Relaxed structures: amorphous Ge21.5Sb14S64.5

A learned potential made each cell by melting and quenching, and set its density. DFT then relaxed only the atoms.

A cell of the glass (Ge17S52Sb12), relaxed in r2SCAN-D3:
81
Lattice="13.3831 0 0 0 13.3831 0 0 0 13.3831" pbc="T T T"
Sb 5.709 3.104 0.124
S 7.141 7.926 0.062
S 3.957 12.788 0.208
Sb 11.088 3.788 0.526
S 8.03 0.446 0.586
Ge 0.006 12.665 0.86
S 3.412 2.878 1.033
S 1.228 10.85 1.228
S 11.312 12.193 1.43
Ge 2.989 0.777 1.63
S 12.205 8.202 1.666
S 0.812 0.946 2.117
S 10.946 2.387 2.826
Sb 11.862 10.305 2.95
S 7.212 2.792 3.11
S 9.412 10.036 3.116
Sb 8.781 0.961 3.254
S 12.791 5.103 3.371
S 2.141 7.194 3.545
S 3.922 10.37 3.501
S 4.052 0.567 3.623
Ge 11.195 3.974 4.458
Ge 3.157 12.182 4.557
Ge 0.408 6.514 4.803
Ge 3.325 8.651 4.78
S 9.358 5.132 4.873
S 0.936 11.964 4.891
Ge 7.906 3.409 5.155
S 5.298 7.663 5.196
Ge 9.098 10.213 5.28
S 12.355 8.087 5.435
S 7.078 11.186 5.436
S 8.856 1.564 5.812
S 5.999 4.122 5.999
S 10.828 11.347 6.146
S 11.933 2.916 6.276
Ge 6.47 9.209 6.297
S 8.555 8.332 6.381
S 2.714 2.166 6.518
S 1.202 5.485 6.604
S 3.698 12.094 6.734
S 2.303 8.906 6.756
Ge 1.713 11.06 6.779
Ge 12.767 4.543 7.563
Sb 12.86 7.894 7.855
Sb 0.929 1.38 8.008
S 6.016 1.124 8.16
Sb 6.137 5.317 8.161
S 11.275 6.04 8.23
Ge 4.007 2.083 8.323
S 5.653 9.561 8.328
Sb 11.463 10.434 8.37
S 0.414 11.356 8.557
S 4.072 4.255 8.921
Sb 7.854 10.257 9.149
S 0.234 3.443 9.258
S 7.768 4.127 9.52
S 2.66 0.978 9.715
Ge 6.948 2.098 9.952
S 8.199 7.936 9.973
S 2.446 6.608 10.322
S 8.858 1.034 10.42
S 7.125 11.262 11.255
S 5.347 1.766 11.443
Sb 2.665 4.493 11.644
S 0.051 8.89 11.59
S 5.245 10.537 11.559
Sb 5.315 8.03 11.728
Ge 8.854 8.161 12.081
S 0.394 13.042 12.106
Ge 1.679 7.442 12.222
S 10.546 6.681 12.321
Sb 2.245 11.408 12.438
S 10.091 9.996 12.468
Ge 9.145 1.623 12.571
S 4.815 5.234 12.637
S 11.392 1.669 12.777
Ge 11.684 8.502 12.948
S 8.859 3.853 12.967
S 1.069 5.624 13.293
S 3.363 8.491 13.286

A cell of the glass (Ge17S50Sb10), relaxed in r2SCAN-D3:
77
Lattice="13.1443 0 0 0 13.1443 0 0 0 13.1443" pbc="T T T"
S 8.842 11.904 0.048
S 5.552 10.034 0.152
S 9.083 2.546 0.355
Ge 1.346 12.426 0.429
Ge 6.72 11.873 0.682
S 3.38 12.287 1.427
Ge 10.492 8.293 1.515
S 3.96 10.332 1.459
S 5.707 3.235 1.865
Ge 8.459 5.613 2.014
S 13.035 13.136 1.972
Ge 7.88 3.199 2.106
S 10.626 6.125 2.092
S 8.544 9.207 2.122
S 12.952 3.498 2.185
S 11.82 9.503 2.83
S 6.209 12.343 2.789
Ge 0.806 1.718 3.094
S 3.004 1.831 3.165
Sb 0.466 5.618 3.311
Sb 4.228 6.369 3.392
S 9.953 12.432 3.396
S 7.356 6.806 3.619
Ge 9.841 10.226 3.648
Ge 7.946 0.027 3.894
S 8.371 2.23 4.039
S 2.475 5.052 4.607
S 6.158 5.4 4.577
S 3.916 8.378 4.727
S 0.316 1.555 5.245
S 12.2 5.74 5.327
Sb 2.727 1.984 5.635
S 9.17 9.441 5.579
S 7.367 12.377 5.887
S 11.932 12.016 6.157
S 3.69 12.837 6.195
S 5.828 2.643 6.263
Ge 5.168 8.086 6.607
Ge 5.681 0.43 6.706
Sb 0.749 6.266 7.011
Sb 11.055 9.96 7.147
S 9.49 1.661 7.221
S 0.866 3.902 7.713
S 3.78 9.486 7.713
Ge 10.884 13.105 7.792
Ge 5.258 3.432 8.294
S 4.188 5.389 8.304
S 12.304 7.036 8.744
S 9.855 11.383 8.794
S 6.269 0.172 8.871
Ge 8.018 1.575 8.896
S 12.428 0.903 9.061
Sb 10.589 5.344 9.074
Ge 2.485 4.145 9.211
S 7.233 3.638 9.309
S 3.71 2.277 9.424
S 0.199 10.523 9.589
S 8.929 7.064 9.794
Sb 4.666 9.365 9.99
S 9.395 1.125 10.567
S 3.552 11.467 10.657
S 1.228 4.898 10.831
S 2.709 8.179 10.941
Sb 12.296 12.366 10.856
Ge 1.789 10.183 11.077
S 10.911 4.867 11.485
S 1.173 0.415 11.674
Ge 9.634 6.628 11.851
S 6.065 0.418 12.438
Ge 8.253 0.777 12.427
S 4.576 5.743 12.392
S 10.841 8.432 12.491
Sb 5.437 3.431 12.568
S 3.149 2.631 12.963
Sb 2.369 4.935 13.002
S 7.794 6.339 13.114
S 0.726 10.349 13.08

A cell of the glass (Ge17S52Sb12), relaxed in r2SCAN-D3:
81
Lattice="13.3831 0 0 0 13.3831 0 0 0 13.3831" pbc="T T T"
Ge 2.807 8.681 0.307
Sb 10.328 9.068 0.274
Sb 0.981 6.066 0.393
S 0.564 8.522 0.373
S 7.229 1.409 0.801
Ge 5.056 0.966 0.854
S 13.037 2.478 0.949
Ge 7.378 12.587 1.103
S 5.193 12.243 1.629
Sb 0.627 0.408 1.847
S 12.122 12.104 1.757
S 3.913 2.249 2.26
S 8.938 6.245 2.291
S 3.752 9.248 2.276
Sb 6.55 6.782 2.578
S 8.574 11.938 2.837
S 2.693 5.733 3.339
S 10.794 8.855 3.681
Ge 2.749 7.923 3.772
S 6.303 4.721 3.915
S 13.248 1.369 3.994
S 0.841 8.874 4.149
Ge 9.229 7.42 4.177
Ge 4.428 1.362 4.266
S 7.219 8.29 4.429
Sb 6.656 11.835 4.354
S 6.551 0.927 4.736
Ge 4.284 4.955 4.73
S 3.158 12.977 4.68
Sb 12.684 7.143 5.075
S 4.217 8.188 5.467
S 3.626 3.021 5.603
Ge 11.046 10.398 5.576
S 9.805 5.856 5.727
Sb 1.255 0.705 5.855
S 8.276 10.887 6.086
S 10.039 0.608 6.198
S 0.377 11.767 6.171
S 12.001 3.355 6.421
S 4.167 6.388 6.466
S 11.931 8.642 6.848
S 0.895 6.167 6.861
Ge 9.092 12.439 7.492
Ge 11.051 1.806 7.774
Ge 13.017 4.706 7.841
Ge 9.444 6.448 7.877
Sb 1.963 9.487 8.016
Ge 12.779 12.009 8.172
Sb 6.592 7.72 8.43
S 10.738 11.153 8.385
S 8.96 8.498 8.474
Ge 7.54 1.97 8.598
S 7.59 5.439 8.562
S 12.807 0.748 8.768
Sb 3.239 4.048 8.777
S 4.141 10.483 8.766
S 3.973 1.699 8.902
S 7.698 12.979 9.019
S 11.259 5.639 9.148
S 0.864 3.505 9.212
S 9.792 2.621 9.321
S 0.575 10.799 9.595
S 2.379 7.73 9.74
Ge 4.033 9.047 10.453
Sb 12.251 7.467 10.805
S 5.939 7.954 10.781
Ge 4.89 2.264 10.863
S 7.05 2.273 10.904
S 3.996 4.308 11.078
S 0.013 5.459 11.654
S 11.172 10.482 11.867
Sb 12.49 1.855 12.007
S 0.366 13.095 12.134
S 10.275 7.107 12.165
S 3.918 0.866 12.346
S 3.585 10.228 12.318
S 10.435 0.548 12.375
S 7.897 11.492 12.616
Ge 11.826 12.305 12.961
S 3.33 6.622 13.132
S 7.876 9.572 13.318

A cell of the glass (Ge17S50Sb10), relaxed in r2SCAN-D3:
77
Lattice="13.1443 0 0 0 13.1443 0 0 0 13.1443" pbc="T T T"
S 2.786 1.118 0.265
Sb 7.837 2.761 0.268
S 12.842 12.784 0.382
S 2.264 10.454 0.57
S 9.32 11.575 0.553
Ge 4.471 10.146 0.701
Ge 11.488 11.097 0.84
S 4.206 4.307 0.925
Sb 1.922 3.384 0.987
S 4.878 7.987 1.155
S 1.447 6.556 1.615
S 7.499 4.788 1.666
S 9.564 8.326 2.256
Sb 8.229 10.362 2.405
S 8.431 1.585 2.578
Ge 3.2 7.517 2.624
S 4.855 11.333 2.559
Ge 12.951 12.844 2.63
Ge 2.663 10.967 2.707
S 11.362 5.051 2.838
S 11.963 10.89 3.018
S 12.13 1.672 3.086
Ge 4.128 4.197 3.15
Sb 12.732 7.097 3.228
S 2.121 3.262 3.415
Ge 7.561 3.407 3.384
S 1.82 12.795 3.583
S 2.383 9.123 3.958
S 5.522 2.817 4.148
S 4.325 6.225 4.058
S 8.741 11.772 4.541
Ge 10.599 4.913 4.929
Sb 10.696 1.469 5.096
S 8.458 4.29 5.224
S 0.668 6.203 5.305
S 10.378 6.991 5.777
S 11.753 3.464 6.163
S 12.919 9.612 6.209
S 9.234 10.636 6.201
S 12.25 13.007 6.176
Ge 12.425 7.442 6.503
S 3.537 4.154 6.611
S 2.719 7.83 7.337
Ge 10.67 11.982 7.33
S 6.197 12.622 7.407
Ge 3.297 5.832 8.007
Sb 2.275 2.759 8.237
S 9.587 0.547 8.284
Ge 12.914 9.613 8.426
S 1.127 4.916 8.612
Sb 5.07 1.178 8.768
S 12.406 7.47 8.754
S 5.029 9.846 8.823
S 5.231 5.755 9.024
Ge 7.739 12.702 8.998
S 11.416 11.032 9.196
Ge 3.108 8.871 9.289
S 1.526 10.416 9.485
S 11.118 4.226 9.808
S 8.216 10.749 9.966
S 3.375 12.953 10.025
S 6.875 1.065 10.393
S 3.509 3.266 10.455
S 0.38 1.835 10.552
Ge 6.256 9.926 10.662
Sb 0.128 4.284 10.897
S 2.957 7.741 11.177
Ge 2.51 1.43 11.262
S 7.83 4.686 11.374
Sb 5.015 6.367 11.422
S 6.897 7.948 11.375
Ge 9.952 4.566 11.711
S 5.665 11.252 12.359
S 11.135 6.207 12.732
S 12.072 9.336 12.803
Sb 9.862 8.285 12.894
S 10.262 2.797 13.003

A cell of the glass (Ge17S52Sb12), relaxed in r2SCAN-D3:
81
Lattice="13.3831 0 0 0 13.3831 0 0 0 13.3831" pbc="T T T"
Ge 1.689 4.072 0.019
S 9.978 12.819 0.022
S 6.91 1.257 0.094
Sb 6.332 5.048 0.714
Ge 9.04 1.331 0.762
S 3.27 2.658 0.755
Ge 9.017 4.888 0.785
Ge 2.454 0.603 1.209
S 9.987 9.339 1.305
S 4.187 12.674 1.326
S 6.576 7.396 1.49
S 0.372 4.691 1.731
Ge 0.714 6.905 1.945
S 2.967 7.151 2.02
S 7.082 11.399 2.121
Sb 9.702 11.579 2.137
Sb 6.241 0.522 2.33
S 1.841 10.541 2.328
Ge 12.896 10.099 2.517
Ge 11.166 3.295 2.737
S 9.008 1.322 2.946
S 6.113 3.915 2.88
S 9.745 5.084 2.886
S 1.098 0.754 2.998
S 12.896 7.817 3.497
Sb 3.757 4.045 3.744
Ge 1.427 12.073 3.824
Sb 6.758 7.348 4.013
S 5.052 9.143 4.194
Ge 6.768 10.539 4.265
S 4.399 1.792 4.613
S 12.41 3.773 4.646
S 8.426 9.139 4.595
S 12.964 11.225 4.714
S 3.006 12.088 5.413
S 6.396 12.261 5.617
Sb 11.319 0.506 5.714
S 4.53 5.365 5.668
Sb 11.731 5.672 5.922
Ge 2.999 0.849 6.077
S 1.076 1.907 6.144
S 9.892 11.901 6.085
S 0.797 6.557 6.227
Sb 1.704 9.066 6.162
Sb 6.353 3.802 6.312
S 9.777 2.291 6.41
S 8.182 5.452 6.75
Ge 7.984 12.156 7.21
S 10.445 7.803 7.903
S 3.309 8.332 7.932
S 0.415 10.136 7.925
S 12.297 0.353 8.012
S 12.277 4.493 8.1
S 3.659 1.002 8.181
Ge 0.756 5.666 8.313
S 7.314 0.568 8.392
Ge 9.235 1.684 8.45
S 7.86 10.347 8.463
Sb 1.483 2.172 8.588
S 2.528 4.423 8.647
S 5.815 3.95 8.721
Sb 10.325 10.059 8.758
Ge 7.781 4.908 8.886
S 10.685 0.148 9.259
Ge 1.659 8.883 9.295
S 9.207 3.423 9.814
S 0.478 7.122 9.984
S 7.839 6.613 10.252
Sb 10.355 6.789 10.254
S 10.384 9.103 11.103
S 2.211 10.05 11.141
S 0.414 3.082 11.864
S 3.711 8.921 11.959
S 2.926 5.482 12.207
S 1.179 13.373 12.832
S 13.127 1.453 12.959
S 10.019 6.608 13.125
Ge 8.558 8.533 13.072
S 10.04 3.106 13.199
Ge 2.557 7.442 13.205
S 0.403 7.954 13.364

A cell of the glass (Ge17S50Sb10), relaxed in r2SCAN-D3:
77
Lattice="13.1443 0 0 0 13.1443 0 0 0 13.1443" pbc="T T T"
S 7.19 8.71 0.105
S 2.134 9.482 0.389
S 9.068 1.242 0.457
S 4.487 6.892 0.483
S 1.446 4.86 0.719
S 0.196 12.51 0.825
Ge 10.357 2.989 0.925
S 9.146 4.864 1.104
Sb 7.149 2.145 1.674
Ge 0.924 10.625 1.799
S 6.128 13.085 2.051
S 12.266 9.502 2.437
S 11.562 2.425 2.739
S 4.408 4.078 2.701
Ge 2.388 5.041 2.711
S 7.133 10.107 3.221
S 2.986 7.091 3.381
S 9.612 12.383 3.419
S 6.752 6.757 3.542
S 1.783 11.161 3.797
Ge 10.066 1.339 4.001
S 8.101 2.433 3.98
Ge 4.775 5.885 3.957
Sb 7.241 12.435 4.122
S 1.127 4.163 4.287
Sb 12.712 10.534 4.625
Ge 6.586 8.641 4.728
S 10.819 5.733 5.436
S 0.246 8.441 5.845
S 9.848 9.303 5.778
S 11.042 1.34 6.019
Ge 2.59 4.173 5.999
S 4.601 5.207 6.026
S 4.863 8.932 6.031
S 2.768 1.984 6.241
Ge 11.405 7.695 6.333
S 8.164 8.327 6.411
S 7.343 1.666 7.227
Sb 9.648 12.746 7.173
S 7.835 5.202 7.527
Ge 10.057 5.322 7.493
S 1.457 5.273 7.573
S 6.312 11.647 7.628
S 1.494 12.496 7.705
S 11.45 11.111 7.993
Sb 6.26 9.327 8.166
Ge 8.247 3.219 8.468
S 11.067 7.07 8.461
Sb 3.035 1.12 8.556
S 10.471 3.469 8.637
S 4.663 3.839 8.757
Ge 13.1 11.949 9.176
Ge 2.541 4.43 9.312
Sb 6.849 0.196 9.445
S 9.317 0.117 9.566
S 1.524 2.576 9.906
S 8.523 9.098 9.983
S 6.555 6.384 10.498
S 7.561 3.043 10.643
Ge 5.73 4.314 10.648
S 12.71 0.357 10.72
S 2.471 6.161 10.707
S 0.671 10.37 10.678
Sb 10.965 9.153 10.854
S 4.388 9.27 10.877
S 6.736 11.958 11.726
S 3.125 12.749 11.745
Ge 8.087 10.238 11.849
Sb 9.981 5.387 11.943
Ge 0.943 12.22 11.931
Ge 5.636 7.776 11.971
S 11.622 3.546 12.35
S 4.528 3.56 12.339
S 11.336 7.325 12.511
S 10.112 10.763 12.539
Ge 3.234 5.365 12.632
Sb 4.229 10.828 12.854
